Relaxed structures: FrPdH

In FrPdH, every Pd atom was replaced by Ni or Pt. Each began in the structure of FrPdH, and the atoms and the lattice relaxed within its symmetry.

FrPdH (Cmcm), relaxed in PBEsol (our DFT code):
{"group": "Cmcm", "cell": {"a": 6.137, "b": 9.346, "c": 5.461}, "sites": [["Fr", "4c", 0, 0.3271, 0.75], ["H", "4c", 0, 0.1128, 0.25], ["Pd", "4a", 0, 0, 0]]}

FrPdH (Cmcm), relaxed in optB88-vdW (VASP):
{"group": "Cmcm", "cell": {"a": 6.213, "b": 9.485, "c": 5.548}, "sites": [["Fr", "4c", 0, 0.329, 0.75], ["H", "4c", 0, 0.1123, 0.25], ["Pd", "4a", 0, 0, 0]]}

FrPdH (Cmcm), relaxed in BEEF-vdW (VASP):
{"group": "Cmcm", "cell": {"a": 6.357, "b": 9.909, "c": 5.711}, "sites": [["Fr", "4c", 0, 0.3274, 0.75], ["H", "4c", 0, 0.1036, 0.25], ["Pd", "4a", 0, 0, 0]]}

FrPdH (Cmcm), relaxed in r2SCAN+rVV10 (our DFT code):
{"group": "Cmcm", "cell": {"a": 6.179, "b": 9.414, "c": 5.469}, "sites": [["Fr", "4c", 0, 0.3285, 0.75], ["H", "4c", 0, 0.1131, 0.25], ["Pd", "4a", 0, 0, 0]]}

FrPdH (Cmcm), relaxed in B1WC (VASP):
{"group": "Cmcm", "cell": {"a": 6.123, "b": 9.345, "c": 5.5}, "sites": [["Fr", "4c", 0, 0.3262, 0.75], ["H", "4c", 0, 0.1111, 0.25], ["Pd", "4a", 0, 0, 0]]}

FrPdH (Cmcm), relaxed in HSE06 (our DFT code):
{"group": "Cmcm", "cell": {"a": 6.256, "b": 9.643, "c": 5.652}, "sites": [["Fr", "4c", 0, 0.3263, 0.75], ["H", "4c", 0, 0.1029, 0.25], ["Pd", "4a", 0, 0, 0]]}

FrNiH (Cmcm), relaxed in PBEsol (our DFT code):
{"group": "Cmcm", "cell": {"a": 6.1, "b": 9.479, "c": 4.74}, "sites": [["Fr", "4c", 0, 0.3248, 0.75], ["H", "4c", 0, 0.1119, 0.25], ["Ni", "4a", 0, 0, 0]]}

FrNiH (Cmcm), relaxed in optB88-vdW (VASP):
{"group": "Cmcm", "cell": {"a": 6.199, "b": 9.696, "c": 4.813}, "sites": [["Fr", "4c", 0, 0.326, 0.75], ["H", "4c", 0, 0.1099, 0.25], ["Ni", "4a", 0, 0, 0]]}

FrNiH (Cmcm), relaxed in BEEF-vdW (VASP):
{"group": "Cmcm", "cell": {"a": 6.36, "b": 10.146, "c": 4.905}, "sites": [["Fr", "4c", 0, 0.3267, 0.75], ["H", "4c", 0, 0.1045, 0.25], ["Ni", "4a", 0, 0, 0]]}

FrNiH (Cmcm), relaxed in r2SCAN+rVV10 (our DFT code):
{"group": "Cmcm", "cell": {"a": 6.149, "b": 9.734, "c": 4.702}, "sites": [["Fr", "4c", 0, 0.3271, 0.75], ["H", "4c", 0, 0.11, 0.25], ["Ni", "4a", 0, 0, 0]]}

FrNiH (Cmcm), relaxed in HSE06 (our DFT code):
{"group": "Cmcm", "cell": {"a": 6.146, "b": 9.644, "c": 4.966}, "sites": [["Fr", "4c", 0, 0.3256, 0.75], ["H", "4c", 0, 0.1031, 0.25], ["Ni", "4a", 0, 0, 0]]}

FrPtH (Cmcm), relaxed in PBEsol (our DFT code):
{"group": "Cmcm", "cell": {"a": 6.124, "b": 9.45, "c": 5.371}, "sites": [["Fr", "4c", 0, 0.3327, 0.75], ["H", "4c", 0, 0.1138, 0.25], ["Pt", "4a", 0, 0, 0]]}

FrPtH (Cmcm), relaxed in optB88-vdW (VASP):
{"group": "Cmcm", "cell": {"a": 6.193, "b": 9.574, "c": 5.465}, "sites": [["Fr", "4c", 0, 0.3345, 0.75], ["H", "4c", 0, 0.1123, 0.25], ["Pt", "4a", 0, 0, 0]]}

FrPtH (Cmcm), relaxed in BEEF-vdW (VASP):
{"group": "Cmcm", "cell": {"a": 6.33, "b": 9.968, "c": 5.559}, "sites": [["Fr", "4c", 0, 0.3319, 0.75], ["H", "4c", 0, 0.1048, 0.25], ["Pt", "4a", 0, 0, 0]]}

FrPtH (Cmcm), relaxed in r2SCAN+rVV10 (our DFT code):
{"group": "Cmcm", "cell": {"a": 6.152, "b": 9.533, "c": 5.386}, "sites": [["Fr", "4c", 0, 0.3343, 0.75], ["H", "4c", 0, 0.1121, 0.25], ["Pt", "4a", 0, 0, 0]]}

FrPtH (Cmcm), relaxed in B1WC (VASP):
{"group": "Cmcm", "cell": {"a": 6.104, "b": 9.433, "c": 5.398}, "sites": [["Fr", "4c", 0, 0.3323, 0.75], ["H", "4c", 0, 0.1123, 0.25], ["Pt", "4a", 0, 0, 0]]}

FrPtH (Cmcm), relaxed in HSE06 (our DFT code):
{"group": "Cmcm", "cell": {"a": 6.234, "b": 9.753, "c": 5.5}, "sites": [["Fr", "4c", 0, 0.3308, 0.75], ["H", "4c", 0, 0.1046, 0.25], ["Pt", "4a", 0, 0, 0]]}

FrNiH (Cmcm), held on the lattice of FrPdH, relaxed in r2SCAN (our DFT code):
{"group": "Cmcm", "cell": {"a": 6.244, "b": 9.617, "c": 5.53}, "sites": [["Fr", "4c", 0, 0.3227, 0.75], ["H", "4c", 0, 0.0839, 0.25], ["Ni", "4a", 0, 0, 0]]}

FrNiH (Cmcm), held on the lattice of FrPdH, relaxed in PBEsol (our DFT code):
{"group": "Cmcm", "cell": {"a": 6.135, "b": 9.347, "c": 5.462}, "sites": [["Fr", "4c", 0, 0.3234, 0.75], ["H", "4c", 0, 0.0895, 0.25], ["Ni", "4a", 0, 0, 0]]}

FrNiH (Cmcm), held on the lattice of FrPdH, relaxed in optB88-vdW (VASP):
{"group": "Cmcm", "cell": {"a": 6.207, "b": 9.48, "c": 5.555}, "sites": [["Fr", "4c", 0, 0.3244, 0.75], ["H", "4c", 0, 0.0876, 0.25], ["Ni", "4a", 0, 0, 0]]}

FrNiH (Cmcm), held on the lattice of FrPdH, relaxed in BEEF-vdW (VASP):
{"group": "Cmcm", "cell": {"a": 6.348, "b": 9.917, "c": 5.717}, "sites": [["Fr", "4c", 0, 0.3239, 0.75], ["H", "4c", 0, 0.0787, 0.25], ["Ni", "4a", 0, 0, 0]]}

FrNiH (Cmcm), held on the lattice of FrPdH, relaxed in r2SCAN+rVV10 (our DFT code):
{"group": "Cmcm", "cell": {"a": 6.175, "b": 9.416, "c": 5.469}, "sites": [["Fr", "4c", 0, 0.3241, 0.75], ["H", "4c", 0, 0.0884, 0.25], ["Ni", "4a", 0, 0, 0]]}

FrNiH (Cmcm), held on the lattice of FrPdH, relaxed in HSE06 (our DFT code):
{"group": "Cmcm", "cell": {"a": 6.251, "b": 9.648, "c": 5.656}, "sites": [["Fr", "4c", 0, 0.3218, 0.75], ["H", "4c", 0, 0.0771, 0.25], ["Ni", "4a", 0, 0, 0]]}
